Relaxed surfaces of Ag2Al5Sc (Pmma)

Miller indices refer to the conventional cell with roughly a = 4.0 Å, b = 4.0 Å, c = 16.4 Å. A slab's termination, or an adsorbate's site, needn't be the most stable one. Unless it was free, the lattice is the bulk crystal's, which may come from another functional.

A (001) slab (4 Ag, 10 Al and 2 Sc atoms), relaxed in r2SCAN:
16
Lattice="4.0805 0 0 0 4.0863 0 0 0 28.9365" pbc="T T F"
Ag 0 1.022 7.545
Ag 2.04 3.065 7.452
Al 2.04 1.022 9.319
Al 0 3.065 9.313
Al 2.04 3.065 11.327
Sc 0 1.022 11.41
Al 2.04 1.022 13.482
Al 0 3.065 13.472
Al 0 1.022 15.465
Al 2.04 3.065 15.454
Sc 0 3.065 17.526
Al 2.04 1.022 17.61
Al 0 1.022 19.624
Al 2.04 3.065 19.617
Ag 0 3.065 21.391
Ag 2.04 1.022 21.485

A (001) slab with F added as an adsorbate (16 Ag, 40 Al, 1 F and 8 Sc atoms), relaxed in r2SCAN with the first 32 atoms held:
65
Lattice="0 8.1726 0 -8.161 -4.0863 0 0 0 28.9365" pbc="T T F"
Ag -6.121 -1.022 6.202
Ag -2.04 -1.022 6.202
Ag -6.121 3.065 6.202
Ag -2.04 3.065 6.202
Ag -4.08 1.022 6.295
Ag 0 1.022 6.295
Ag -4.08 5.108 6.295
Ag 0 5.108 6.295
Al -6.121 -3.065 8.069
Al -4.08 -1.022 8.063
Al -6.121 1.022 8.069
Al -2.04 1.022 8.069
Al -4.08 3.065 8.063
Al 0 3.065 8.063
Al -2.04 5.108 8.069
Al 0 7.151 8.063
Al -6.121 -1.022 10.077
Al -2.04 -1.022 10.077
Al -6.121 3.065 10.077
Al -2.04 3.065 10.077
Sc -4.08 1.022 10.16
Sc 0 1.022 10.16
Sc -4.08 5.108 10.16
Sc 0 5.108 10.16
Al -6.121 -3.065 12.232
Al -4.08 -1.022 12.222
Al -6.121 1.022 12.232
Al -2.04 1.022 12.232
Al -4.08 3.065 12.222
Al 0 3.065 12.222
Al -2.04 5.108 12.232
Al 0 7.151 12.222
Al -6.124 -1.022 14.189
Al -2.041 -1.022 14.188
Al -4.082 1.025 14.2
Al -0.001 1.024 14.199
Al -6.118 3.065 14.191
Al -2.043 3.065 14.191
Al -4.082 5.104 14.2
Al -0.001 5.105 14.199
Sc -4.089 -1.022 16.235
Sc -8.156 3.065 16.236
Al -2.041 1.016 16.329
Sc -4.074 3.065 16.278
Sc -0.009 3.065 16.268
Al -2.041 5.113 16.329
Al -6.123 -3.065 16.366
Al -6.123 1.022 16.366
Al -2.04 -1.022 18.296
Al -6.11 -1.022 18.362
Al -4.062 1.009 18.36
Al -0.015 1.015 18.358
Al -6.135 3.065 18.374
Al -2.037 3.065 18.379
Al -4.062 5.12 18.36
Al -0.015 5.115 18.358
Ag -8.141 -1.022 20.117
Ag -4.097 -1.022 20.148
Ag -4.103 3.065 20.122
Ag -6.112 -3.055 20.208
Ag -6.112 1.012 20.208
Ag -2.043 1.062 20.234
Ag -8.111 3.065 20.152
Ag -2.043 5.067 20.234
F -1.928 7.151 21.52

A (001) slab with F added as an adsorbate (16 Ag, 40 Al, 1 F and 8 Sc atoms), relaxed in r2SCAN with the first 32 atoms held:
65
Lattice="0 8.1726 0 -8.161 -4.0863 0 0 0 28.9365" pbc="T T F"
Ag -6.121 -1.022 6.202
Ag -2.04 -1.022 6.202
Ag -6.121 3.065 6.202
Ag -2.04 3.065 6.202
Ag -4.08 1.022 6.295
Ag 0 1.022 6.295
Ag -4.08 5.108 6.295
Ag 0 5.108 6.295
Al -6.121 -3.065 8.069
Al -4.08 -1.022 8.063
Al -6.121 1.022 8.069
Al -2.04 1.022 8.069
Al -4.08 3.065 8.063
Al 0 3.065 8.063
Al -2.04 5.108 8.069
Al 0 7.151 8.063
Al -6.121 -1.022 10.077
Al -2.04 -1.022 10.077
Al -6.121 3.065 10.077
Al -2.04 3.065 10.077
Sc -4.08 1.022 10.16
Sc 0 1.022 10.16
Sc -4.08 5.108 10.16
Sc 0 5.108 10.16
Al -6.121 -3.065 12.232
Al -4.08 -1.022 12.222
Al -6.121 1.022 12.232
Al -2.04 1.022 12.232
Al -4.08 3.065 12.222
Al 0 3.065 12.222
Al -2.04 5.108 12.232
Al 0 7.151 12.222
Al -6.109 -1.023 14.191
Al -2.05 -1.022 14.191
Al -4.081 1.021 14.206
Al 0.001 1.021 14.182
Al -6.11 3.065 14.191
Al -2.051 3.063 14.191
Al -4.079 5.107 14.206
Al 0.001 5.107 14.201
Sc -8.16 -1.017 16.23
Sc -8.16 3.056 16.23
Al -6.122 -3.066 16.328
Sc -4.079 -1.022 16.281
Al -2.037 1.02 16.328
Sc -4.08 3.064 16.282
Al -6.125 1.019 16.37
Al -2.034 5.105 16.37
Al -8.159 -3.066 18.284
Al -6.135 -1.034 18.362
Al -2.021 -1.009 18.362
Al -8.159 1.02 18.39
Al -4.052 1.021 18.372
Al -6.137 3.077 18.362
Al -2.023 3.052 18.363
Al -4.105 5.108 18.372
Ag -4.08 -1.022 20.13
Ag -4.078 3.065 20.13
Ag -8.158 -0.973 20.158
Ag -6.079 1.025 20.209
Ag -2.07 1.02 20.237
Ag -8.158 3.024 20.155
Ag -6.088 5.106 20.237
Ag -2.077 5.111 20.208
F -8.159 -3.02 21.519

A (001) slab with F added as an adsorbate (16 Ag, 40 Al, 1 F and 8 Sc atoms), relaxed in r2SCAN with the first 32 atoms held:
65
Lattice="0 8.1726 0 -8.161 -4.0863 0 0 0 28.9365" pbc="T T F"
Ag -6.121 -1.022 6.202
Ag -2.04 -1.022 6.202
Ag -6.121 3.065 6.202
Ag -2.04 3.065 6.202
Ag -4.08 1.022 6.295
Ag 0 1.022 6.295
Ag -4.08 5.108 6.295
Ag 0 5.108 6.295
Al -6.121 -3.065 8.069
Al -4.08 -1.022 8.063
Al -6.121 1.022 8.069
Al -2.04 1.022 8.069
Al -4.08 3.065 8.063
Al 0 3.065 8.063
Al -2.04 5.108 8.069
Al 0 7.151 8.063
Al -6.121 -1.022 10.077
Al -2.04 -1.022 10.077
Al -6.121 3.065 10.077
Al -2.04 3.065 10.077
Sc -4.08 1.022 10.16
Sc 0 1.022 10.16
Sc -4.08 5.108 10.16
Sc 0 5.108 10.16
Al -6.121 -3.065 12.232
Al -4.08 -1.022 12.222
Al -6.121 1.022 12.232
Al -2.04 1.022 12.232
Al -4.08 3.065 12.222
Al 0 3.065 12.222
Al -2.04 5.108 12.232
Al 0 7.151 12.222
Al -6.12 -1.022 14.199
Al -2.044 -1.022 14.188
Al -4.08 1.022 14.205
Al 0 1.028 14.199
Al -6.117 3.065 14.188
Al -2.04 3.065 14.199
Al -4.08 5.108 14.205
Al 0 5.102 14.199
Sc 0 7.151 16.241
Al -6.122 -3.06 16.343
Sc -4.073 -1.022 16.272
Al -6.122 1.017 16.343
Al -2.039 1.026 16.343
Sc -4.088 3.065 16.272
Sc 0 3.065 16.277
Al -2.039 5.103 16.343
Al 0 0.98 18.349
Al 0 5.15 18.349
Al -6.081 -1.022 18.359
Al -4.08 1.022 18.365
Al -6.14 3.065 18.35
Al -2.08 3.065 18.359
Al -4.08 5.108 18.365
Al -2.021 7.151 18.35
Ag 0 3.065 19.971
Ag -4.079 -1.022 20.14
Ag -4.082 3.065 20.14
Ag 0 7.151 20.138
Ag -6.102 1.04 20.225
Ag -2.059 1.004 20.225
Ag -6.102 5.09 20.225
Ag -2.059 5.126 20.225
F 0 3.065 22.034
